Relaxed surfaces of CdZn2O3 (Cmc21)

Miller indices refer to the conventional cell with roughly a = 10.1 Å, b = 5.8 Å, c = 5.4 Å. A slab's termination, or an adsorbate's site, needn't be the most stable one. Unless it was free, the lattice is the bulk crystal's, which may come from another functional.

A (100) slab (6 Cd, 18 O and 12 Zn atoms), relaxed in r2SCAN with the first 12 atoms held:
36
Lattice="5.3264 0 0 0 5.8327 0 0 0 27.83" pbc="T T F"
Zn 0.014 0.956 12.25
Zn 2.677 4.877 12.25
O 3.367 0.883 12.359
O 0.704 4.95 12.359
O 0.704 2.034 13.741
O 3.367 3.799 13.741
Zn 2.677 1.961 13.85
Zn 0.014 3.872 13.85
Cd 0.044 1.032 15.58
O 3.137 1.13 15.58
O 0.474 4.703 15.58
Cd 2.708 4.801 15.58
O 0.697 1.995 7.284
O 3.36 3.838 7.284
Zn 2.539 2.169 7.467
Zn 5.202 3.663 7.467
O 3.35 0.91 8.686
Zn 5.321 0.919 8.73
O 0.686 4.922 8.686
Zn 2.658 4.914 8.73
O 0.455 1.766 10.502
O 3.118 4.067 10.502
Cd 2.688 1.9 10.551
Cd 0.025 3.933 10.551
Zn 2.669 1.96 17.3
Zn 0.006 3.872 17.3
O 0.696 2.033 17.421
O 3.359 3.8 17.421
O 3.356 0.872 18.802
O 0.692 4.96 18.802
Zn 0.001 0.966 18.948
Zn 2.664 4.867 18.948
Cd 2.565 1.985 20.495
Cd 5.228 3.848 20.495
O 0.444 1.789 20.655
O 3.107 4.044 20.655

A (310) slab (8 Cd, 24 O and 16 Zn atoms), relaxed in r2SCAN:
48
Lattice="5.3264 0 0 0 10.1068 0 0 0 24.2874" pbc="T T F"
O 0.454 4.084 7.197
O 0.697 7.727 7.215
Cd 2.547 4.144 7.432
O 0.715 0.847 7.493
Zn 2.493 7.673 7.63
Zn 2.538 0.8 7.739
Zn 0.04 9.279 8.115
Zn 0.039 2.494 8.182
Cd 0.036 5.942 8.181
O 3.397 9.262 8.153
O 3.154 6.023 8.334
O 3.395 2.388 8.351
O 0.74 2.685 10.082
O 0.511 9.136 10.106
Zn 2.697 2.582 10.226
O 0.728 5.898 10.344
Zn 2.687 5.881 10.283
Cd 2.725 9.211 10.311
O 3.402 4.216 11.014
Zn 0.051 4.216 11.077
Cd 0.089 0.904 11.158
Zn 0.055 7.546 11.151
O 3.182 1.002 11.282
O 3.411 7.4 11.287
O 0.519 4.048 13.005
O 0.748 7.756 13.001
Cd 2.752 4.145 13.13
Zn 2.719 7.61 13.136
Zn 2.714 0.833 13.21
O 0.739 0.833 13.273
O 3.391 9.257 13.943
Cd 0.062 5.945 13.976
Zn 0.024 9.275 14.004
Zn 0.033 2.467 14.062
O 3.403 2.365 14.206
O 3.175 6.02 14.182
O 0.732 2.661 15.936
O 0.491 9.133 15.954
Zn 2.702 2.556 16.106
O 0.734 5.894 16.134
Cd 2.699 9.214 16.107
Zn 2.703 5.877 16.172
Zn 5.201 4.249 16.549
Zn 5.156 7.482 16.657
O 3.378 4.202 16.794
Cd 5.211 0.905 16.855
O 3.117 0.965 17.091
O 3.36 7.429 17.072

A (100) slab (6 Cd, 18 O and 12 Zn atoms), relaxed in r2SCAN:
36
Lattice="5.3264 0 0 0 5.8327 0 0 0 28.1774" pbc="T T F"
O 0.734 1.959 7.214
O 3.397 3.873 7.214
Zn 2.539 2.249 7.529
Zn 5.202 3.583 7.529
Cd 0.061 0.954 9.007
O 3.175 1.181 9.03
O 0.512 4.651 9.03
Cd 2.724 4.879 9.007
Zn 2.688 1.989 10.775
Zn 0.024 3.843 10.775
O 0.715 2.007 10.856
O 3.378 3.826 10.856
O 3.379 0.893 12.25
O 0.716 4.94 12.25
Zn 0.027 0.946 12.356
Zn 2.69 4.886 12.356
O 0.486 1.778 14.089
Cd 2.719 1.892 14.089
Cd 0.056 3.941 14.089
O 3.149 4.055 14.089
Zn 0.027 0.946 15.821
Zn 2.69 4.886 15.821
O 3.379 0.893 15.928
O 0.716 4.94 15.928
O 0.715 2.007 17.322
O 3.378 3.826 17.322
Zn 2.688 1.989 17.403
Zn 0.024 3.843 17.403
O 3.175 1.181 19.147
O 0.512 4.651 19.147
Cd 0.061 0.954 19.17
Cd 2.724 4.879 19.17
Zn 2.539 2.249 20.649
Zn 5.202 3.583 20.649
O 0.734 1.959 20.964
O 3.397 3.873 20.964

A (010) slab (8 Cd, 24 O and 16 Zn atoms), relaxed in r2SCAN:
48
Lattice="5.3264 0 0 0 10.1197 0 0 0 24.2803" pbc="T T F"
O 3.367 1.839 7.201
O 3.367 8.281 7.201
O 3.137 5.06 7.48
Cd 5.235 5.06 7.578
Zn 5.15 1.711 7.652
Zn 5.15 8.409 7.652
Cd 2.696 0 8.054
O 0.502 0 8.164
Zn 2.698 3.334 8.183
Zn 2.698 6.785 8.183
O 0.732 3.224 8.364
O 0.732 6.896 8.364
O 3.408 3.221 10.087
O 3.408 6.899 10.087
O 3.156 0 10.31
Zn 0.037 3.332 10.251
Zn 0.037 6.788 10.251
Cd 0.047 0 10.366
O 0.516 5.06 11.035
Zn 2.719 1.727 11.134
Cd 2.751 5.06 11.062
Zn 2.719 8.393 11.134
O 0.749 1.843 11.29
O 0.749 8.277 11.29
O 3.412 1.843 12.99
O 3.412 8.277 12.99
Zn 0.055 1.727 13.146
Zn 0.055 8.393 13.146
Cd 0.088 5.06 13.218
O 3.179 5.06 13.245
Cd 2.71 0 13.914
O 0.493 0 13.97
Zn 2.7 3.332 14.029
Zn 2.7 6.788 14.029
O 0.745 3.221 14.193
O 0.745 6.899 14.193
O 3.395 3.224 15.916
O 3.395 6.896 15.916
O 3.166 0 16.117
Zn 0.035 3.334 16.097
Zn 0.035 6.785 16.097
Cd 0.032 0 16.227
Zn 2.487 1.711 16.628
Zn 2.487 8.409 16.628
Cd 2.572 5.06 16.703
O 0.474 5.06 16.8
O 0.704 1.839 17.08
O 0.704 8.281 17.08

A (110) slab (6 Cd, 18 O and 12 Zn atoms), relaxed in r2SCAN:
36
Lattice="5.3264 0 0 0 5.8401 0 0 0 27.8704" pbc="T T F"
O 0.715 5.528 7.196
O 3.157 3.459 7.309
Cd 5.273 3.56 7.348
Zn 2.532 5.221 7.504
Zn 0.031 0.523 8.804
O 3.384 0.561 8.759
Zn 2.683 2.392 8.861
O 0.711 2.353 9.003
O 0.49 5.279 10.427
O 3.378 3.217 10.542
Zn 0.025 3.361 10.559
Cd 2.725 5.313 10.575
Zn 2.696 2.481 12.231
O 0.722 2.609 12.234
Cd 0.068 0.514 12.304
O 3.161 0.573 12.417
O 3.383 3.493 13.775
Zn 0.03 3.432 13.878
Zn 2.693 5.32 13.993
O 0.72 5.26 14.096
O 0.497 2.34 15.453
O 3.385 0.304 15.637
Zn 0.033 0.431 15.64
Cd 2.731 2.399 15.567
Cd 0.062 3.439 17.295
Zn 2.688 5.392 17.311
O 0.714 5.536 17.328
O 3.153 3.474 17.444
O 3.374 0.56 18.867
Zn 0.02 0.521 19.01
O 0.72 2.352 19.112
Zn 2.694 2.389 19.067
Zn 5.195 3.532 20.367
Cd 2.61 5.193 20.522
O 0.494 5.293 20.562
O 3.379 3.225 20.675
